Relaxed structures from a DFT study of these cases:
- Si on In's site with added H near the interface of amorphous Al2O3 on amorphous In3GaZn2O8
- Si on In's site near the interface of amorphous Al2O3 on amorphous In3GaZn2O8

They can include metastable forms and reference structures, such as a clean host or a free molecule. Learned potentials proposed many of the starting structures, and made any amorphous part.

A periodic cell (Al52Ga10In29O158SiZn20, net moment 1 μB), relaxed in r2SCAN:
270
Lattice="11 0 0 0 11 0 0 0 26.1985" pbc="T T T"
O 7.534 9.484 0.228
O 0.331 10.069 0.197
In 8.228 3.531 0.398
O 5.534 7.157 0.623
In 2.544 3.749 0.657
Zn 3.594 0.356 0.787
Zn 6.981 0.254 0.853
O 9.21 5.194 1.012
Ga 5.712 5.264 1.064
In 3.457 7.464 1.114
In 9.39 9.12 1.068
O 5.951 3.193 1.159
O 1.306 7.736 1.159
O 3.835 5.225 1.432
In 0.079 6.028 1.42
Zn 0.031 2.423 1.635
O 9.159 2.257 1.716
O 3.253 9.687 1.738
O 3.261 2.05 1.926
Zn 1.319 9.728 1.964
O 1.015 3.983 2.28
O 5.835 0.144 2.423
O 9.412 7.506 2.389
O 8.807 10.564 2.519
O 0.842 0.793 2.574
Zn 8.438 5.748 2.719
In 5.295 2.143 2.818
O 6.506 5.629 2.768
O 3.901 7.278 3.177
Zn 4.074 5.21 3.446
Ga 10.271 0.106 3.496
Ga 2.305 1.557 3.495
Zn 8.826 2.76 3.531
O 0.534 6.513 3.605
O 0.184 9.447 3.607
In 4.237 9.477 3.584
O 7.124 2.005 3.967
O 9.402 4.526 4.035
Ga 10.163 7.74 4.095
In 7.218 10.73 4.139
O 4.68 3.556 4.234
O 6.115 8.952 4.212
O 3.569 0.424 4.274
In 0.608 4.443 4.333
Zn 2.271 7.134 4.301
O 10.041 1.546 4.58
In 6.362 6.906 4.556
O 2.595 5.294 4.839
O 1.739 2.587 4.923
O 8.501 7.131 4.979
O 2.833 8.784 5.186
Zn 1.073 9.543 5.379
O 8.86 10.189 5.477
In 6.283 2.934 5.657
O 6.806 5.055 5.786
O 10.802 8.096 5.887
O 6.346 0.516 6.013
Zn 4.314 0.533 6.056
In 8.928 5.024 6.08
O 4.931 6.917 6.109
In 3.112 3.906 6.219
O 0.079 4.863 6.339
In 9.172 1.042 6.421
Zn 1.104 1.641 6.572
O 4.5 2.398 6.653
O 8.101 2.968 6.76
In 8.838 8.421 6.769
O 0.993 10.705 6.875
Zn 0.347 6.591 7.102
In 3.765 8.274 7.068
Zn 5.72 5.644 7.311
O 10.513 2.097 7.564
O 4.262 10.3 7.602
O 9.32 6.463 7.678
O 2.111 2.826 7.788
O 7.085 8.736 7.796
O 1.706 7.804 7.909
In 6.421 10.744 8.005
O 4.148 4.727 8.126
Ga 0.873 9.5 8.239
O 8.412 0.446 8.356
In 4.044 2.605 8.735
In 8.019 2.53 8.824
O 10.14 9.176 8.876
O 6.036 1.775 8.95
In 0.392 3.15 9.103
O 6.532 5.833 9.074
O 4.259 7.927 9.151
Zn 8.533 5.641 9.25
O 9.344 3.918 9.709
In 6.481 7.951 9.652
O 1.819 9.756 9.827
In 3.972 10.07 9.816
Zn 2.265 7.633 9.922
O 3.395 1.09 10.043
In 4.633 5.423 10.129
O 6.058 10.013 10.143
In 9.367 0.012 10.176
O 10.866 1.429 10.354
O 1.881 3.877 10.392
Ga 10.117 8.029 10.39
O 8.444 7.23 10.477
Zn 1.554 0.586 10.578
O 0.534 6.921 10.641
O 4.653 3.393 10.745
O 8.004 1.603 10.893
Zn 5.981 1.798 10.938
O 3.245 6.586 11.336
O 5.689 6.728 11.541
Ga 3.021 2.861 11.602
O 9.94 9.516 11.57
In 9.234 2.947 11.866
In 1.42 5.391 11.897
O 3.592 9.06 11.899
Zn 7.738 6.431 12.154
O 2.13 1.359 12.3
O 10.88 3.958 12.42
Si 4.458 7.606 12.369
O 7.954 4.574 12.564
O 5.324 1.275 12.682
O 2.886 4.158 12.888
Zn 5.622 10.451 12.866
O 5.726 8.606 12.992
O 10.023 1.395 13.306
Ga 9.895 8.996 13.334
O 8.559 7.691 13.445
In 2.369 9.469 13.497
Ga 0.849 1.467 13.588
O 0.612 8.342 13.731
O 3.802 7.123 13.816
Zn 4.057 5.016 14.045
O 0.835 5.682 14.001
Ga 5.859 2.159 14.204
O 5.704 3.998 14.196
Al 10.96 4.197 14.152
Al 7.559 4.256 14.258
O 7.689 2.45 14.445
O 1.359 10.943 14.513
In 7.052 8.486 14.632
O 6.506 10.513 14.674
O 0.927 2.87 14.762
O 9.463 9.945 14.86
O 9.429 4.5 14.996
Al 0.701 7.077 14.97
In 9.128 1.091 15.211
O 7.293 5.725 15.367
O 3.057 9.251 15.491
Al 3.701 7.561 15.822
O 5.251 1.585 15.899
O 10.172 7.248 15.865
O 4.081 5.724 15.964
Al 8.973 5.936 15.981
O 5.617 7.657 15.983
O 1.974 6.847 16.118
Al 1.869 10.458 16.206
Al 6.183 0.093 16.289
Al 9.755 8.967 16.334
O 2.962 3.477 16.392
Al 5.793 5.817 16.432
Al 1.252 2.626 16.532
O 8.069 8.486 16.643
O 10.387 2.041 16.707
Al 2.406 5.152 16.673
O 7.851 0.407 16.816
O 2.049 1.08 16.837
Al 4.521 2.864 16.95
O 0.333 9.662 16.896
O 0.609 4.319 17.036
O 5.758 4.146 17.237
Al 9.797 3.561 17.418
O 5.496 9.852 17.358
O 8.886 5.134 17.547
Al 6.541 8.273 17.51
O 3.849 7.755 17.845
O 8.057 2.866 17.871
O 6.625 6.4 17.986
Al 7.271 4.422 18.148
O 2.62 10.207 18.124
Al 7.93 1.213 18.377
O 4.222 1.98 18.431
O 2.525 5.32 18.431
Al 4.121 9.393 18.36
Al 0.849 9.61 18.637
Al 2.544 1.101 18.672
O 1.435 2.564 18.749
Al 2.713 6.966 18.945
Al 1.093 4.377 19.06
O 6.477 0.591 19.182
O 10.217 3.489 19.205
O 1.327 8 19.154
O 10.149 9.1 19.238
O 6.805 8.555 19.258
O 9.35 0.868 19.377
O 0.025 5.763 19.441
O 0.835 0.2 19.515
Al 10.905 1.839 19.515
Al 7.201 6.817 19.708
O 7.496 4.75 19.892
Al 10.658 7.447 19.903
Al 5.068 1.546 19.963
Al 9.428 5.048 19.964
O 8.914 6.826 20.038
O 4.521 9.37 20.145
Al 6.37 10.005 20.315
Al 9.467 10.335 20.265
O 3.34 0.872 20.379
O 3.422 6.79 20.547
O 1.822 4.31 20.882
O 5.917 6.407 20.881
O 5.892 2.847 20.96
O 7.965 10.217 21.086
O 0.452 1.894 21.248
Al 6.11 4.649 21.331
Al 4.809 7.775 21.316
Al 0.962 0.186 21.445
O 5.549 0.382 21.393
O 2.075 9.819 21.538
Al 3.783 10.495 21.489
O 9.819 4.646 21.641
Al 2.919 5.5 21.631
O 0.135 7.441 21.618
O 10.423 10.392 21.718
O 6.149 8.807 21.973
Al 1.353 3.1 22.081
O 4.338 4.583 22.201
Al 6.476 1.698 22.311
Al 1.682 8.159 22.394
Al 0.086 5.766 22.532
O 3.603 8.271 22.592
O 8.142 2.291 22.689
Al 7.534 9.586 22.678
O 7.156 4.859 22.835
O 1.864 6.301 22.797
O 2.744 2.415 22.997
Al 8.788 4.089 22.975
O 0.616 4.043 23.331
O 3.959 10.917 23.3
O 0.998 0.415 23.422
Al 10.44 10.009 23.426
Al 4.111 3.415 23.521
O 8.962 8.909 23.475
O 6.998 0.091 23.579
O 5.558 2.404 23.69
O 9.796 5.897 23.775
Al 2.628 0.865 23.884
O 0.724 8.806 23.859
O 4.964 6.422 24.076
Al 6.515 5.759 24.245
Al 4.104 7.891 24.224
Al 8.507 1.501 24.267
Al 9.21 7.385 24.425
Al 5.382 10.794 24.371
O 9.81 0.329 24.557
O 9.31 3.362 24.598
O 7.511 7.12 24.842
O 5.343 9.086 24.821
Al 0.04 3.847 24.966
O 3.97 3.394 25.301
Al 0.505 0.61 25.368
O 2.776 8.033 25.351
O 2.322 0.629 25.56
Al 5.646 2.58 25.604
O 6.555 4.605 25.584
Al 0.983 8.406 25.628
O 7.43 1.786 25.662
O 5.15 0.768 25.833
O 10.229 7.772 25.8
Al 6.508 8.211 25.84
O 0.417 2.33 25.867
O 0.986 4.953 25.967

A periodic cell (Al52Ga10In29O158SiZn20, charge +1), relaxed in r2SCAN:
270
Lattice="11 0 0 0 11 0 0 0 26.1985" pbc="T T T"
O 0.361 10.127 0.211
In 8.299 3.515 0.315
O 7.53 9.46 0.259
In 2.54 3.772 0.613
O 5.571 7.121 0.612
Zn 6.892 0.208 0.85
Zn 3.558 0.384 0.78
O 9.245 5.197 1.004
Ga 5.734 5.236 1.063
In 3.498 7.468 1.115
In 9.393 9.156 1.117
O 5.955 3.189 1.156
O 1.347 7.775 1.192
O 3.851 5.225 1.428
In 0.1 6.075 1.427
Zn 0.04 2.509 1.582
O 9.175 2.279 1.713
O 3.273 9.714 1.745
O 3.278 2.079 1.92
Zn 1.334 9.755 1.967
O 1.031 4.037 2.289
O 9.411 7.527 2.443
O 5.822 0.134 2.476
O 0.846 0.862 2.55
O 8.82 10.575 2.581
Zn 8.443 5.751 2.685
In 5.312 2.155 2.811
O 6.516 5.632 2.783
O 3.952 7.295 3.183
Zn 4.092 5.209 3.422
Ga 10.312 0.181 3.47
Ga 2.311 1.605 3.474
Zn 8.844 2.795 3.518
O 0.551 6.567 3.642
O 0.205 9.507 3.633
In 4.281 9.519 3.575
O 7.146 2.024 3.953
O 9.414 4.561 4.037
Ga 10.166 7.779 4.143
O 4.677 3.553 4.231
In 7.25 10.746 4.17
O 3.504 0.424 4.295
In 0.619 4.488 4.334
Zn 2.303 7.17 4.275
O 6.136 8.967 4.25
O 10.012 1.557 4.608
In 6.383 6.92 4.577
O 2.635 5.341 4.845
O 1.746 2.629 4.905
O 8.511 7.183 5.059
O 2.918 8.768 5.216
Zn 1.152 9.555 5.36
In 6.298 2.942 5.634
O 8.782 10.228 5.635
O 6.815 5.05 5.746
O 10.826 8.163 5.926
O 6.286 0.567 5.97
Zn 4.259 0.585 6.06
In 8.93 5.076 6.073
In 3.126 3.931 6.195
O 0.076 4.901 6.341
O 5.144 6.988 6.296
In 9.146 1.124 6.478
Zn 1.172 1.622 6.531
O 4.512 2.451 6.667
O 8.104 3.018 6.796
In 8.844 8.47 6.864
O 1.215 10.692 6.873
Zn 0.377 6.628 7.089
In 3.833 8.298 7.106
Zn 5.809 5.541 7.375
O 10.62 1.98 7.558
O 4.297 10.351 7.629
O 2.104 2.891 7.744
O 9.334 6.505 7.696
O 1.768 7.805 7.928
O 7.146 8.852 8.049
In 6.412 10.843 7.953
O 4.129 4.796 8.16
Ga 0.91 9.506 8.214
O 8.322 0.615 8.387
In 3.97 2.641 8.744
O 10.151 9.216 8.812
In 7.739 2.821 8.885
O 5.911 1.734 8.956
O 6.747 4.959 9.045
In 0.365 3.125 9.08
O 4.354 8.06 9.199
Zn 8.605 5.646 9.261
O 9.415 3.907 9.691
O 1.794 9.746 9.839
In 3.93 10.151 9.828
Zn 2.287 7.636 9.937
In 6.466 8.2 9.899
O 3.263 1.123 10.023
In 9.283 0.111 10.134
In 4.756 5.305 10.143
Ga 10.104 8.08 10.341
O 10.813 1.452 10.399
O 1.864 3.826 10.372
O 8.402 7.258 10.428
O 5.974 10.192 10.46
Zn 1.46 0.552 10.609
O 0.509 6.955 10.625
O 4.62 3.322 10.77
O 7.93 1.689 10.879
Zn 5.928 1.704 10.952
O 3.283 6.526 11.271
O 5.727 6.738 11.386
O 9.85 9.563 11.505
Ga 2.977 2.802 11.603
In 9.255 2.935 11.835
In 1.421 5.366 11.854
O 3.538 9.004 11.883
Zn 7.844 6.399 12.141
O 2.097 1.296 12.319
Si 4.423 7.558 12.317
O 10.888 3.946 12.394
O 7.94 4.559 12.523
O 5.25 1.232 12.692
Zn 5.681 10.397 12.719
O 2.853 4.12 12.872
O 5.718 8.521 12.923
O 10.006 1.384 13.298
Ga 9.884 9.039 13.29
O 8.555 7.725 13.385
In 2.369 9.494 13.49
Ga 0.825 1.451 13.612
O 0.596 8.361 13.676
O 3.814 7.043 13.764
O 0.821 5.692 13.941
Zn 4.025 4.977 14.039
Al 10.958 4.199 14.122
Ga 5.828 2.135 14.176
O 5.685 3.98 14.159
Al 7.54 4.238 14.223
O 7.661 2.433 14.417
O 1.339 10.927 14.53
In 7.017 8.438 14.597
O 6.476 10.462 14.611
O 0.908 2.871 14.762
O 9.461 9.953 14.835
O 9.411 4.501 14.925
Al 0.689 7.083 14.917
In 9.103 1.095 15.205
O 7.277 5.721 15.323
O 3.039 9.219 15.473
O 10.155 7.234 15.81
Al 3.684 7.535 15.83
O 5.23 1.557 15.872
Al 8.965 5.909 15.942
O 4.066 5.702 15.961
O 5.598 7.635 15.968
O 1.952 6.821 16.077
Al 6.16 0.055 16.229
Al 1.855 10.431 16.216
Al 9.741 8.949 16.292
O 2.946 3.458 16.387
Al 5.786 5.793 16.413
Al 1.231 2.611 16.534
O 8.055 8.473 16.604
O 10.366 2.03 16.704
Al 2.389 5.134 16.666
O 7.816 0.392 16.788
O 2.023 1.06 16.837
Al 4.51 2.838 16.931
O 0.313 9.631 16.894
O 0.589 4.3 17.051
O 5.758 4.119 17.212
O 5.485 9.834 17.334
Al 9.784 3.537 17.449
O 8.868 5.101 17.501
Al 6.538 8.258 17.49
O 3.83 7.742 17.827
O 8.047 2.834 17.887
O 6.622 6.38 17.968
Al 7.267 4.397 18.135
O 2.607 10.18 18.11
Al 7.912 1.174 18.364
O 4.209 1.951 18.413
O 2.509 5.311 18.421
Al 4.117 9.379 18.351
Al 0.829 9.581 18.637
Al 2.527 1.077 18.665
O 1.416 2.542 18.749
Al 2.709 6.952 18.941
Al 1.09 4.359 19.065
O 6.47 0.551 19.195
O 10.194 3.47 19.239
O 1.318 7.973 19.157
O 6.809 8.537 19.24
O 10.145 9.074 19.261
O 9.338 0.837 19.371
O 0.828 0.176 19.517
Al 10.892 1.815 19.519
O 0.015 5.729 19.488
Al 7.203 6.8 19.689
Al 5.051 1.506 19.938
O 7.496 4.725 19.885
Al 10.657 7.425 19.924
Al 9.42 5.028 20.025
O 8.908 6.805 20.055
O 4.524 9.346 20.139
Al 6.374 9.972 20.32
Al 9.464 10.314 20.277
O 3.343 0.831 20.368
O 3.438 6.771 20.529
O 5.876 2.825 20.927
O 1.846 4.283 20.862
O 5.923 6.386 20.866
O 7.966 10.187 21.104
O 0.449 1.879 21.251
Al 6.096 4.634 21.306
Al 4.814 7.751 21.305
Al 0.956 0.169 21.442
O 5.541 0.349 21.412
Al 3.778 10.457 21.5
Al 2.936 5.478 21.609
O 0.143 7.422 21.637
O 2.067 9.804 21.552
O 9.765 4.66 21.73
O 10.419 10.38 21.732
O 6.162 8.767 21.964
Al 1.38 3.078 22.068
O 4.35 4.559 22.187
Al 6.42 1.694 22.262
Al 1.694 8.142 22.405
Al 0.139 5.758 22.564
O 3.625 8.275 22.586
O 8.113 2.152 22.689
Al 7.559 9.502 22.679
O 7.148 4.78 22.815
O 1.92 6.303 22.78
Al 8.709 3.881 22.915
O 2.771 2.379 22.965
O 0.689 4.052 23.305
O 3.947 10.886 23.325
O 0.985 0.406 23.439
Al 10.474 9.994 23.442
Al 4.117 3.392 23.508
O 9 8.869 23.488
O 7.021 10.986 23.64
O 5.56 2.361 23.681
Al 2.619 0.857 23.885
O 0.749 8.792 23.883
O 10.109 5.955 23.981
O 5.014 6.409 24.053
Al 8.348 1.234 24.241
Al 6.555 5.72 24.229
Al 4.122 7.859 24.215
Al 5.366 10.748 24.387
Al 9.296 7.38 24.485
O 9.794 0.289 24.572
O 9.284 3.484 24.559
O 7.575 7.071 24.832
O 5.366 9.044 24.826
Al 10.986 4.059 24.907
O 3.989 3.393 25.286
Al 0.475 0.696 25.367
O 2.807 8.033 25.362
O 2.301 0.734 25.57
Al 5.659 2.582 25.604
O 6.57 4.566 25.572
O 7.425 1.754 25.662
Al 1.013 8.442 25.656
O 5.152 0.744 25.846
O 0.365 2.443 25.818
Al 6.549 8.166 25.823
O 10.245 7.838 25.89
O 1.032 5.027 25.979

A periodic cell (Al52Ga10In29O158SiZn20, charge +1), relaxed in r2SCAN:
270
Lattice="11 0 0 0 11 0 0 0 26.1985" pbc="T T T"
O 7.524 9.487 0.234
O 0.322 10.075 0.203
In 8.246 3.533 0.378
In 2.545 3.756 0.644
O 5.544 7.164 0.64
Zn 6.934 0.248 0.827
Zn 3.583 0.36 0.772
O 9.207 5.194 1.033
Ga 5.715 5.268 1.06
In 3.463 7.465 1.105
In 9.382 9.127 1.054
O 5.954 3.201 1.159
O 1.307 7.742 1.163
O 3.836 5.226 1.437
In 0.07 6.044 1.399
Zn 0.036 2.446 1.617
O 9.168 2.262 1.72
O 3.246 9.695 1.739
O 3.261 2.052 1.933
Zn 1.311 9.724 1.959
O 1.02 3.996 2.285
O 5.825 0.14 2.439
O 9.396 7.522 2.394
O 8.803 10.555 2.539
O 0.84 0.813 2.571
Zn 8.43 5.753 2.722
In 5.298 2.151 2.807
O 6.497 5.627 2.781
O 3.897 7.281 3.179
Zn 4.053 5.193 3.442
Ga 10.278 0.131 3.466
Ga 2.301 1.57 3.5
Zn 8.817 2.756 3.527
O 0.509 6.524 3.613
O 0.178 9.464 3.618
In 4.228 9.482 3.576
O 7.116 2.003 3.975
O 9.385 4.52 4.046
Ga 10.142 7.757 4.096
In 7.215 10.729 4.137
O 4.66 3.54 4.241
O 3.532 0.408 4.291
In 0.588 4.453 4.328
Zn 2.252 7.133 4.27
O 6.088 8.964 4.257
In 6.339 6.904 4.543
O 10.016 1.529 4.598
O 2.58 5.295 4.845
O 1.713 2.585 4.938
O 8.474 7.132 4.986
O 2.808 8.771 5.189
Zn 1.056 9.552 5.383
O 8.803 10.18 5.531
In 6.262 2.921 5.663
O 6.788 5.038 5.789
O 10.766 8.111 5.899
Zn 4.308 0.522 6.048
O 6.339 0.538 6.031
In 8.902 5.017 6.082
O 4.929 6.891 6.106
In 3.076 3.896 6.223
O 0.053 4.865 6.339
In 9.141 1.037 6.436
Zn 1.063 1.652 6.595
O 4.466 2.387 6.656
O 8.071 2.961 6.785
In 8.795 8.41 6.78
O 0.969 10.706 6.889
In 3.739 8.231 7.04
Zn 0.31 6.592 7.089
Zn 5.703 5.614 7.314
O 10.469 2.108 7.587
O 4.288 10.252 7.57
O 9.275 6.455 7.688
O 2.071 2.84 7.812
O 1.67 7.791 7.908
O 7.067 8.752 7.851
In 6.417 10.759 8.013
O 4.11 4.722 8.119
Ga 0.817 9.483 8.233
O 8.4 0.437 8.394
In 4.025 2.59 8.726
In 8.043 2.527 8.851
O 10.091 9.164 8.882
O 6.044 1.792 8.969
In 0.352 3.158 9.137
O 6.493 5.792 9.085
O 4.243 7.879 9.113
Zn 8.506 5.631 9.275
O 9.326 3.93 9.731
In 6.446 7.894 9.655
In 3.911 10.006 9.728
O 1.765 9.714 9.821
O 3.394 1.01 9.932
Zn 2.169 7.623 9.924
In 4.534 5.452 10.122
In 9.386 0.033 10.203
O 6.009 9.955 10.217
O 10.907 1.4 10.335
O 1.794 3.967 10.42
Ga 10.035 8.03 10.404
O 8.377 7.204 10.516
Zn 1.595 0.577 10.565
O 4.565 3.404 10.723
O 0.443 6.919 10.652
O 8.017 1.624 10.913
Zn 5.957 1.894 10.946
O 3.163 6.646 11.34
O 5.611 6.712 11.539
Ga 2.939 2.965 11.606
O 9.864 9.51 11.579
O 3.673 9.144 11.834
In 9.157 2.917 12.046
In 1.333 5.458 11.969
Zn 7.679 6.444 12.244
Zn 5.639 10.292 12.24
O 2.153 1.423 12.25
Si 4.422 7.635 12.373
O 10.784 3.997 12.511
O 5.404 1.111 12.579
O 7.854 4.574 12.655
O 2.85 4.251 12.879
O 5.757 8.578 12.992
O 10.086 1.338 13.315
Ga 9.9 8.98 13.352
O 8.522 7.716 13.485
Ga 0.909 1.43 13.584
In 2.463 9.356 13.557
O 0.609 8.329 13.735
O 3.618 7.412 13.804
O 0.81 5.679 14.061
Ga 5.99 1.683 14.232
O 5.576 3.584 14.224
Al 7.274 4.107 14.249
O 7.769 2.367 14.348
Al 10.985 4.169 14.25
Zn 3.848 4.353 14.419
O 1.446 10.911 14.473
In 7.04 8.674 14.628
O 6.507 10.701 14.716
O 1.009 2.837 14.755
O 9.454 9.939 14.865
Al 0.684 7.088 15.013
In 9.204 1.075 15.25
O 9.577 4.376 15.304
O 7.259 5.555 15.363
O 3.106 9.291 15.58
Al 3.709 7.582 15.78
O 4.087 5.743 15.87
O 10.137 7.245 15.875
O 5.642 7.659 15.938
O 5.325 1.541 16.027
Al 8.936 5.911 15.99
O 1.98 6.88 16.141
Al 1.905 10.475 16.204
O 3.058 3.512 16.28
Al 6.253 0.087 16.428
Al 5.777 5.84 16.43
Al 9.746 8.972 16.357
Al 1.288 2.617 16.547
O 8.044 8.516 16.621
O 10.455 2.038 16.723
Al 2.41 5.186 16.679
O 2.124 1.096 16.817
O 7.952 0.376 16.869
O 0.346 9.681 16.872
Al 4.58 2.853 16.968
O 0.713 4.339 16.997
Al 9.813 3.636 17.258
O 5.74 4.184 17.26
O 5.517 9.817 17.386
Al 6.539 8.255 17.514
O 8.891 5.208 17.613
O 8.069 2.901 17.772
O 3.882 7.732 17.844
O 6.625 6.421 17.97
Al 7.279 4.443 18.136
O 2.632 10.222 18.14
Al 7.964 1.274 18.381
O 2.574 5.315 18.429
Al 4.117 9.376 18.354
O 4.207 2.036 18.461
Al 0.862 9.626 18.619
Al 2.564 1.107 18.678
O 1.465 2.579 18.701
Al 2.725 6.969 18.942
Al 1.115 4.387 19.043
O 6.48 0.636 19.137
O 10.244 3.523 19.107
O 1.343 8.017 19.137
O 10.156 9.122 19.208
O 6.826 8.557 19.261
O 9.356 0.917 19.397
O 0.065 5.786 19.421
O 0.837 0.224 19.482
Al 10.912 1.875 19.46
Al 7.218 6.824 19.709
O 7.492 4.758 19.881
Al 9.451 5.059 19.89
Al 10.67 7.465 19.883
Al 5.071 1.57 19.965
O 8.934 6.835 20.015
O 4.531 9.377 20.138
Al 9.474 10.359 20.244
Al 6.378 10.016 20.294
O 3.342 0.883 20.387
O 3.428 6.804 20.546
O 1.839 4.317 20.865
O 5.928 6.421 20.881
O 5.897 2.862 20.964
O 7.972 10.236 21.067
O 0.466 1.917 21.204
Al 6.122 4.663 21.322
Al 4.819 7.788 21.308
Al 0.969 0.207 21.405
O 5.566 0.394 21.371
O 2.078 9.835 21.529
Al 3.79 10.501 21.48
O 9.825 4.655 21.59
Al 2.926 5.51 21.624
O 0.139 7.465 21.601
O 10.433 10.408 21.695
O 6.153 8.823 21.975
Al 1.358 3.11 22.061
O 4.345 4.6 22.207
Al 6.485 1.712 22.303
Al 1.685 8.17 22.379
Al 0.083 5.779 22.491
O 3.606 8.28 22.588
O 8.15 2.303 22.682
Al 7.545 9.603 22.661
O 7.165 4.867 22.83
O 1.86 6.311 22.781
Al 8.808 4.108 22.947
O 2.743 2.428 22.994
O 0.608 4.05 23.307
O 3.967 10.931 23.288
O 0.991 0.433 23.409
Al 10.452 10.028 23.403
Al 4.115 3.422 23.514
O 8.971 8.925 23.463
O 7.006 0.102 23.574
O 5.561 2.408 23.69
O 9.792 5.906 23.739
Al 2.625 0.869 23.865
O 0.728 8.82 23.854
O 4.973 6.435 24.102
Al 6.525 5.764 24.239
Al 4.103 7.901 24.219
Al 8.505 1.504 24.254
Al 9.217 7.395 24.402
Al 5.386 10.802 24.359
O 9.811 0.336 24.552
O 9.316 3.377 24.591
O 7.522 7.126 24.84
O 5.337 9.098 24.827
Al 0.05 3.85 24.944
O 3.974 3.399 25.301
Al 0.503 0.615 25.354
O 2.775 8.035 25.353
O 2.321 0.62 25.544
Al 5.653 2.591 25.596
O 6.562 4.612 25.587
Al 0.984 8.412 25.618
O 7.433 1.794 25.658
O 5.158 0.771 25.837
O 10.232 7.764 25.796
Al 6.505 8.21 25.829
O 0.431 2.338 25.859
O 0.983 4.955 25.963
